Relaxed surfaces of SrAg4Cd (Cmmm)

Miller indices refer to the conventional cell with roughly a = 5.7 Å, b = 10.1 Å, c = 4.7 Å. A slab's termination, or an adsorbate's site, needn't be the most stable one. Unless it was free, the lattice is the bulk crystal's, which may come from another functional.

A (010) slab (12 Ag, 3 Cd and 3 Sr atoms), relaxed in r2SCAN with the first 6 atoms held:
18
Lattice="4.6297 0 0 0 5.7674 0 0 0 28.7155" pbc="T T F"
Cd 2.315 0 12.7
Sr 0 2.884 12.7
Ag 0 0 14.386
Ag 2.315 1.442 15.2
Ag 2.315 4.326 15.2
Ag 0 2.884 16.015
Cd 2.315 2.884 7.72
Sr 0 0 7.777
Ag 0 2.884 9.425
Ag 2.315 1.428 10.197
Ag 2.315 4.339 10.197
Ag 0 0 11.031
Sr 0 0 17.673
Cd 2.315 2.884 17.695
Ag 0 2.884 19.531
Ag 2.315 1.395 20.097
Ag 2.315 4.373 20.097
Ag 0 0 20.756

A (110) slab (12 Ag, 3 Cd and 3 Sr atoms), relaxed in r2SCAN with the first 6 atoms held:
18
Lattice="4.6297 0 0 0 5.7722 0 0 0 28.7322" pbc="T T F"
Sr 0 2.881 12.696
Ag 2.315 5.767 12.696
Ag 0 0.01 14.352
Ag 2.315 1.436 15.194
Cd 2.315 4.322 15.194
Ag 0 2.862 16.036
Ag 2.315 2.88 7.759
Sr 0 5.755 7.753
Ag 0 2.9 9.387
Cd 2.315 1.441 10.205
Ag 2.315 4.346 10.186
Ag 0 5.746 11.049
Sr 0 0.009 17.658
Ag 2.315 2.857 17.691
Ag 0 2.92 19.446
Ag 2.315 4.403 20.045
Cd 2.315 1.469 20.224
Ag 0 5.751 20.758

A (131) slab (40 Ag, 10 Cd and 10 Sr atoms), relaxed in r2SCAN:
60
Lattice="7.3957 0 0 1.2987 14.7419 0 0 0 27.6459" pbc="T T F"
Ag 0.214 0.183 8.128
Cd 2.034 5.348 8.933
Cd 2.749 12.58 8.882
Sr 6.513 12.639 8.914
Ag 2.854 0.379 8.952
Ag 5.456 1.585 9.005
Ag 0.615 2.817 8.966
Sr 5.783 5.333 8.966
Ag 3.421 7.788 8.974
Ag 1.328 10.009 9
Ag 6.186 8.874 9.052
Ag 3.192 2.935 10.131
Ag 3.902 10.301 10.113
Sr 0.611 0.557 11.345
Cd 4.308 0.581 11.389
Ag 5.744 3.098 11.381
Ag 0.952 4.27 11.373
Ag 3.555 5.429 11.433
Sr 1.256 7.909 11.415
Cd 4.947 7.95 11.401
Ag 6.433 10.447 11.376
Ag 1.651 11.591 11.373
Ag 4.235 12.809 11.373
Ag 6.135 5.622 12.619
Ag 6.81 12.986 12.577
Ag 5.786 0.792 13.817
Sr 3.547 3.239 13.823
Cd 7.245 3.239 13.823
Ag 1.309 5.687 13.828
Ag 3.868 6.932 13.843
Sr 4.197 10.61 13.823
Cd 7.895 10.61 13.823
Ag 1.974 13.062 13.782
Ag 4.526 14.288 13.803
Ag 6.42 8.159 13.864
Ag 0.96 0.857 15.027
Ag 1.584 8.235 15.069
Ag 3.54 1.05 16.213
Cd 3.447 13.271 16.244
Sr 7.138 13.311 16.231
Ag 6.143 2.208 16.273
Ag 1.351 3.38 16.265
Cd 2.787 5.897 16.257
Sr 6.484 5.922 16.301
Ag 4.158 8.412 16.273
Ag 6.743 9.63 16.273
Ag 1.961 10.773 16.269
Ag 3.903 3.544 17.515
Ag 4.492 10.919 17.533
Ag 1.639 4.894 18.641
Ag 7.066 11.211 18.646
Ag 2.208 12.347 18.594
Sr 1.312 1.145 18.68
Cd 5.061 1.131 18.713
Ag 6.48 3.662 18.68
Ag 4.241 6.1 18.694
Sr 1.881 8.582 18.732
Ag 4.972 13.432 18.672
Cd 5.644 8.64 18.764
Ag 6.881 6.296 19.518

A (130) slab (40 Ag, 10 Cd and 10 Sr atoms), relaxed in r2SCAN:
60
Lattice="9.2593 0 0 0 9.9922 0 0 0 29.8305" pbc="T T F"
Cd 2.315 2.524 7.833
Ag 2.315 7.299 7.978
Sr 0.095 4.968 9.185
Sr 4.535 4.968 9.185
Ag 4.639 8.426 9.205
Ag 9.25 8.426 9.205
Ag 2.315 9.968 9.235
Ag 4.645 1.548 9.268
Ag 9.244 1.548 9.268
Ag 6.945 0.001 9.396
Cd 6.945 7.368 10.411
Ag 6.945 2.569 10.497
Ag 2.315 2.453 10.655
Cd 2.315 7.521 10.698
Ag 6.945 4.991 11.939
Ag 4.631 3.324 12.027
Ag 9.258 3.324 12.027
Ag 2.315 4.973 12.046
Ag 4.648 6.628 12.065
Ag 9.241 6.628 12.065
Sr 4.655 9.967 12.067
Sr 9.234 9.967 12.067
Cd 6.945 2.501 13.445
Ag 6.945 7.512 13.421
Cd 2.315 2.502 13.524
Ag 2.315 7.44 13.517
Ag 4.632 1.652 14.924
Ag 9.257 1.652 14.924
Sr 0 4.982 14.915
Sr 4.63 4.982 14.915
Ag 0.002 8.312 14.907
Ag 4.628 8.312 14.907
Ag 2.315 9.969 14.931
Ag 6.945 9.988 14.899
Ag 6.945 2.525 16.314
Cd 6.945 7.463 16.307
Ag 2.315 2.452 16.41
Cd 2.315 7.464 16.385
Ag 0.018 3.337 17.765
Ag 4.611 3.337 17.765
Ag 6.945 4.991 17.785
Ag 0.001 6.64 17.803
Ag 4.628 6.64 17.803
Sr 0.025 9.99 17.763
Sr 4.605 9.99 17.763
Ag 2.315 4.974 17.892
Cd 6.945 2.443 19.132
Ag 6.945 7.512 19.176
Ag 2.315 7.395 19.333
Cd 2.315 2.596 19.419
Ag 2.315 9.963 20.435
Ag 0.009 1.538 20.625
Ag 4.621 1.538 20.625
Sr 4.724 4.996 20.646
Sr 9.165 4.996 20.646
Ag 0.015 8.416 20.563
Ag 4.614 8.416 20.563
Ag 6.945 9.988 20.595
Ag 6.945 2.665 21.853
Cd 6.945 7.44 21.997

A (201) slab (40 Ag, 10 Cd and 10 Sr atoms), relaxed in r2SCAN:
60
Lattice="7.3995 0 0 1.283 14.7432 0 0 0 27.6385" pbc="T T F"
Cd 0.312 0.275 7.928
Sr 6.511 12.626 8.91
Ag 2.892 0.305 9.023
Ag 5.491 1.521 8.995
Ag 0.568 2.887 8.996
Ag 1.997 5.421 9.048
Sr 5.833 5.465 8.962
Ag 3.404 7.798 8.986
Ag 1.302 10.034 8.977
Ag 2.624 12.672 8.995
Ag 6.17 8.913 9.055
Cd 3.198 2.945 10.041
Cd 3.873 10.332 10.096
Ag 5.753 3.109 11.336
Ag 4.206 12.871 11.346
Sr 0.614 0.586 11.352
Ag 4.352 0.608 11.397
Ag 0.946 4.282 11.389
Ag 3.559 5.454 11.396
Sr 1.263 7.932 11.398
Ag 4.937 7.955 11.395
Ag 6.403 10.421 11.414
Ag 1.611 11.599 11.385
Cd 6.115 5.622 12.648
Cd 6.784 12.991 12.594
Ag 5.775 0.825 13.817
Sr 3.546 3.251 13.819
Ag 7.245 3.251 13.819
Ag 1.316 5.676 13.822
Ag 3.86 6.931 13.838
Ag 6.403 8.198 13.829
Sr 4.187 10.622 13.819
Ag 7.887 10.622 13.819
Ag 1.971 13.047 13.809
Ag 4.514 14.313 13.8
Cd 0.976 0.88 14.991
Cd 1.591 8.254 15.045
Ag 3.533 1.047 16.242
Ag 6.145 2.219 16.25
Ag 2.74 5.893 16.241
Ag 1.971 10.823 16.224
Ag 3.437 13.29 16.243
Sr 7.111 13.313 16.24
Ag 1.338 3.392 16.303
Sr 6.478 5.916 16.287
Ag 4.169 8.373 16.292
Ag 6.764 9.645 16.254
Cd 4.502 10.913 17.543
Cd 3.894 3.556 17.597
Ag 5.095 1.08 18.59
Ag 6.523 3.614 18.642
Ag 1.601 4.98 18.644
Ag 4.199 6.196 18.615
Ag 5.751 8.573 18.644
Ag 2.204 12.331 18.584
Sr 1.258 1.036 18.676
Sr 1.864 8.618 18.728
Ag 7.072 11.211 18.661
Ag 4.971 13.446 18.653
Cd 6.78 6.226 19.711

A (221) slab (40 Ag, 10 Cd and 10 Sr atoms), relaxed in r2SCAN:
60
Lattice="10.9112 0 0 3.0587 11.1318 0 0 0 26.3922" pbc="T T F"
Sr 0.01 0.036 7.935
Ag 8.605 9.65 8.556
Ag 7.083 4.017 8.67
Cd 4.35 3.246 8.815
Cd 5.848 8.881 8.765
Ag 11.313 9.081 8.845
Ag 3.525 0.565 8.925
Ag 9.68 3.111 8.852
Ag 5.23 6.173 9
Ag 1.61 2.622 9.202
Ag 3.13 8.065 9.205
Sr 8.601 6.661 9.719
Sr 7.023 1.052 9.879
Ag 2.991 5.193 10.441
Ag 4.645 10.691 10.718
Ag 10.536 1.614 11.032
Cd 11.257 4.407 10.971
Ag 12.044 7.209 11.009
Ag 7.333 9.958 11.04
Cd 12.813 9.951 11.037
Ag 5.686 4.398 11.098
Ag 8.507 3.679 11.362
Ag 10.036 9.166 11.386
Sr 3.078 2.198 12.085
Sr 4.599 7.654 12.088
Ag 9.998 6.272 12.681
Ag 8.525 0.693 12.82
Ag 6.562 2.693 13.178
Ag 1.854 5.482 13.196
Cd 7.309 5.482 13.196
Ag 8.057 8.271 13.214
Ag 3.383 11.048 13.196
Cd 8.839 11.048 13.196
Ag 6.094 10.27 13.572
Ag 4.621 4.691 13.711
Sr 10.02 3.31 14.304
Sr 11.541 8.765 14.308
Ag 4.582 1.797 15.007
Ag 6.112 7.285 15.03
Ag 8.933 6.565 15.294
Cd 1.806 1.012 15.355
Ag 7.286 1.006 15.352
Ag 2.575 3.755 15.383
Cd 3.362 6.557 15.421
Ag 4.083 9.35 15.36
Ag 9.974 0.272 15.674
Ag 11.628 5.77 15.952
Sr 7.596 9.911 16.513
Sr 6.017 4.302 16.674
Ag 11.489 2.899 17.187
Ag 13.009 8.342 17.19
Ag 9.388 4.79 17.392
Ag 3.306 1.883 17.548
Ag 4.939 7.853 17.54
Ag 11.093 10.398 17.468
Cd 8.771 2.083 17.627
Cd 10.269 7.717 17.577
Ag 7.536 6.947 17.722
Ag 6.014 1.313 17.836
Sr 3.697 10.927 18.457

A (041) slab (40 Ag, 10 Cd and 10 Sr atoms), relaxed in r2SCAN:
60
Lattice="10.9112 0 0 -3.0485 11.1246 0 0 0 26.3993" pbc="T T F"
Sr 0.238 0.065 7.943
Ag 5.503 1.501 8.528
Ag 4.049 7.09 8.635
Cd 8.256 2.113 8.761
Cd 6.701 7.963 8.75
Ag 2.761 2.276 8.929
Ag 2.148 4.976 8.943
Ag 0.481 10.567 8.948
Ag 1.337 7.93 8.954
Ag 0.064 3.109 9.211
Ag -1.408 8.466 9.183
Sr 5.477 4.462 9.812
Sr 3.915 10.064 9.866
Ag -0.104 5.94 10.372
Ag 1.602 0.459 10.769
Ag 9.766 1.176 10.973
Ag 8.968 3.928 11.017
Ag 8.197 6.746 11.016
Ag 7.494 9.522 10.985
Cd 4.304 1.191 11.077
Cd 2.68 6.698 11.085
Ag 7.032 1.935 11.432
Ag 5.491 7.473 11.379
Sr 1.534 3.466 12.109
Sr 0.025 8.926 12.077
Ag 6.939 4.881 12.704
Ag 5.458 10.463 12.756
Cd 0.327 0.09 13.2
Ag 5.783 0.09 13.2
Ag 5.01 2.871 13.232
Cd -1.197 5.652 13.2
Ag 4.258 5.652 13.2
Ag 3.507 8.433 13.167
Ag 3.059 0.841 13.644
Ag 1.578 6.423 13.696
Sr 8.492 2.377 14.322
Sr 6.982 7.838 14.291
Ag 3.026 3.831 15.021
Ag 1.485 9.369 14.967
Cd 5.837 4.606 15.314
Cd 4.213 10.113 15.322
Ag 1.023 1.782 15.414
Ag 0.32 4.558 15.384
Ag -0.451 7.376 15.382
Ag -1.249 10.128 15.426
Ag 6.915 10.845 15.63
Ag 8.621 5.364 16.028
Sr 4.602 1.24 16.534
Sr 3.039 6.842 16.588
Ag 9.925 2.838 17.217
Ag 8.452 8.195 17.188
Ag 7.18 3.373 17.445
Ag 8.036 0.737 17.451
Ag 6.369 6.328 17.456
Ag 5.755 9.028 17.47
Cd 1.816 3.341 17.649
Cd 0.261 9.191 17.639
Ag 4.468 4.214 17.764
Ag 3.014 9.803 17.871
Sr 0.416 0.114 18.457

A (100) slab (40 Ag, 10 Cd and 10 Sr atoms), relaxed in r2SCAN:
60
Lattice="9.2593 0 0 0 10.0005 0 0 0 29.8185" pbc="T T F"
Ag 2.315 2.746 7.959
Ag 6.945 7.255 7.959
Cd 6.945 0.056 9.109
Sr 0 5 9.085
Sr 4.63 5 9.085
Cd 2.315 9.945 9.109
Ag 0.02 1.592 9.252
Ag 4.61 1.592 9.252
Ag 4.649 8.408 9.252
Ag 9.24 8.408 9.252
Ag 6.945 2.587 10.463
Ag 2.315 7.414 10.463
Ag 2.315 2.43 10.668
Ag 6.945 7.571 10.668
Ag 4.646 3.316 11.998
Ag 9.243 3.316 11.998
Cd 2.315 4.998 12.007
Cd 6.945 5.003 12.007
Ag 0.016 6.684 11.998
Ag 4.613 6.684 11.998
Sr 0 0 12.063
Sr 4.63 0 12.063
Ag 6.945 2.491 13.45
Ag 2.315 7.509 13.45
Ag 2.315 2.528 13.485
Ag 6.945 7.472 13.485
Cd 2.315 0.002 14.909
Ag 4.634 1.708 14.909
Ag 9.255 1.708 14.909
Sr 0 5 14.909
Sr 4.63 5 14.909
Ag 0.004 8.292 14.909
Ag 4.625 8.292 14.909
Cd 6.945 9.999 14.909
Ag 2.315 2.528 16.334
Ag 6.945 7.472 16.334
Ag 6.945 2.491 16.369
Ag 2.315 7.509 16.369
Sr 0 0 17.756
Sr 4.63 0 17.756
Ag 4.646 3.316 17.821
Ag 9.243 3.316 17.821
Cd 2.315 4.998 17.811
Cd 6.945 5.003 17.811
Ag 0.016 6.684 17.821
Ag 4.613 6.684 17.821
Ag 2.315 2.43 19.15
Ag 6.945 7.571 19.15
Ag 6.945 2.587 19.355
Ag 2.315 7.414 19.355
Ag 0.02 1.592 20.567
Ag 4.61 1.592 20.567
Ag 4.649 8.408 20.567
Ag 9.24 8.408 20.567
Cd 6.945 0.056 20.71
Sr 0 5 20.734
Sr 4.63 5 20.734
Cd 2.315 9.945 20.71
Ag 2.315 2.746 21.86
Ag 6.945 7.255 21.86
